Relaxed structures: GdSi on InP(110)

The contact is strained to fit the semiconductor's face, in one or more orientations, and the learned potential PET-MAD chose the terminations. DFT then relaxed each cell, with the semiconductor's middle held.

A periodic cell with two interfaces (Gd15In21P24Si10), relaxed in r2SCAN:
70
Lattice="0 5.9036 0 -8.349 0 0 1.5649 -2.4825 35.7285" pbc="T T T"
In -4.175 0 1.044
In 0 0 1.044
P -6.262 1.476 1.044
P -2.087 1.476 1.044
In -6.262 2.952 3.131
In -2.087 2.952 3.131
P -4.175 4.428 3.131
P 0 4.428 3.131
In -4.175 0 5.218
In 0 0 5.218
P -6.262 1.476 5.218
P -2.087 1.476 5.218
P -0.002 4.346 7.228
P -4.166 4.365 7.257
In -6.251 2.888 7.359
In -2.092 2.871 7.368
In 0.019 -0.109 9.249
In -4.176 -0.086 9.289
P -6.245 1.542 9.507
P -2.085 1.529 9.522
Gd 0.028 2.083 11.589
P 0.091 4.86 11.596
Gd -4.171 2.021 11.723
P -4.215 4.93 11.69
Gd -2.063 -0.858 13.371
Gd -6.272 -0.897 13.553
P -6.319 2.156 13.662
Si -2.039 2.087 13.819
Si 0.023 1.064 14.379
Gd -4.37 1.805 15.822
Gd -0.353 3.302 16.098
Si -3.275 4.74 16.053
Si -7.439 0.189 16.291
Gd -5.552 -1.208 17.928
Gd -1.529 0.383 17.943
Si -6.775 1.839 17.949
Si -2.679 3.3 17.907
Si -3.287 -1.103 19.82
Gd -4.47 1.762 19.845
Si -7.382 0.325 19.888
Gd -0.245 3.337 19.871
Si -2.631 3.237 21.637
Gd -1.518 0.37 21.672
Gd -5.533 -1.223 21.803
Si -6.773 1.789 21.763
P -3.138 -1.089 23.424
Gd -0.519 3.25 23.596
In 0.792 0.231 23.913
Gd -4.168 2.187 23.976
P -6.335 3.87 24.662
Gd -1.826 -0.235 25.873
In -5.07 -0.105 25.987
P -1.899 2.544 25.99
In 0.927 1.938 26.273
P -0.507 -0.829 28.337
P -4.67 -1.057 28.392
In -2.483 3.421 28.442
In -6.838 3.468 28.492
In -4.697 0.469 30.51
In -0.522 0.469 30.51
P -6.784 1.945 30.51
P -2.61 1.945 30.51
P -4.697 -1.007 32.598
P -0.522 -1.007 32.598
In -6.784 3.421 32.598
In -2.61 3.421 32.598
In -4.697 0.469 34.685
In -0.522 0.469 34.685
P -6.784 1.945 34.685
P -2.61 1.945 34.685

A periodic cell with two interfaces (Gd25In36P38Si16), relaxed in r2SCAN:
115
Lattice="4.1745 5.9036 0 -8.349 5.9036 0 2.0744 2.0295 38.3558" pbc="T T T"
In -4.175 5.904 1.044
In 0 5.904 1.044
In 4.174 5.904 1.044
P -6.262 7.379 1.044
P -2.087 7.379 1.044
P 2.087 7.379 1.044
In -2.087 2.952 3.131
In 2.087 2.952 3.131
P -4.174 4.428 3.131
P 0 4.428 3.131
In -2.087 8.855 3.131
P -4.174 10.331 3.131
In -4.175 5.904 5.218
In 0 5.904 5.218
In 4.174 5.904 5.218
P -6.262 7.38 5.218
P -2.087 7.38 5.218
P 2.087 7.38 5.218
In -2.109 2.897 7.31
In 2.132 3.006 7.258
P -4.161 4.405 7.28
P -0.026 4.367 7.253
In -2.082 8.832 7.339
P -4.135 10.384 7.357
In -4.163 6.062 9.185
P 2.058 7.267 9.325
In 0.079 5.658 9.418
P -6.19 7.56 9.376
P -1.948 7.364 9.523
In 4.342 5.947 9.55
In -2.546 9.567 11.005
In -2.434 2.854 11.402
P -0.069 4.08 11.489
P -4.33 4.904 11.492
Gd -5.434 7.878 12.042
Gd -1.855 6.079 12.311
In 3.627 6.219 12.391
P -2.874 8.374 13.388
P 2.729 4.159 13.694
In 1.16 7.713 14.013
P -6.818 6.703 14.111
Gd -0.957 10.248 14.119
Gd 0.176 3.32 14.18
P -2.268 4.558 14.655
Gd 3.024 5.95 15.603
Gd -4.278 8.542 15.819
In -2.323 11.846 16.603
Gd -0.838 6.257 16.749
Gd 1.389 9.156 17.034
Si -1.58 9.079 17.29
Si -3.784 6.098 17.397
Si 1.78 4.278 17.576
Si 3.902 7.572 17.802
Si 1.821 6.547 18.427
Si -0.379 3.904 18.581
Si -3.001 7.865 18.812
Gd -3.903 10.684 19.002
Si -0.91 10.709 18.995
Gd -5.925 7.678 19.148
Gd -2.44 5.244 20.138
Gd -0.288 8.082 20.079
Gd 3.311 7.806 20.725
Gd 1.281 4.846 20.765
Gd -3.557 8.245 21.808
Gd -1.418 11.175 21.869
Si 1.793 2.2 22.019
Si 3.963 5.234 21.962
Si -0.849 6.317 22.386
Si 1.215 9.252 22.378
Si -3.027 5.66 23.187
Si -0.931 8.55 23.216
Si 2.605 3.942 23.377
Si 4.68 6.854 23.648
Gd -0.372 3.772 23.769
Gd 1.685 6.662 23.916
Gd -3.091 10.12 24.747
Gd -5.383 7.646 25.1
Gd 0.542 9.794 25.394
Gd -1.699 6.733 25.568
P -0.985 4 26.451
P 3.218 4.435 26.479
Gd 3.822 7.178 26.754
In 0.657 7.46 27.361
In -4.164 6.302 27.583
In -1.479 9.4 27.683
Gd 1.238 4.346 28.282
P -6.447 7.303 28.415
P -1.789 6.792 28.749
In -3.646 10.74 28.812
Gd 1.901 9.991 28.979
P 2.347 6.821 29.103
P -0.058 3.68 30.934
In -6.363 7.959 30.998
In -2.064 7.978 31.048
P -4.215 9.446 31.019
P -0.021 9.539 30.99
In 2.045 8.039 31.32
In -0.013 4.981 33.138
P -2.1 6.457 33.138
P 2.074 6.457 33.138
In -4.187 10.885 33.138
In -0.013 10.885 33.138
P -2.1 12.361 33.138
P -0.013 3.505 35.225
In -6.275 7.933 35.225
In -2.1 7.933 35.225
In 2.074 7.933 35.225
P -4.187 9.409 35.225
P -0.013 9.409 35.225
In -0.013 4.981 37.312
P -2.1 6.457 37.312
P 2.074 6.457 37.312
In -4.187 10.885 37.312
In -0.013 10.885 37.312
P -2.1 12.361 37.312
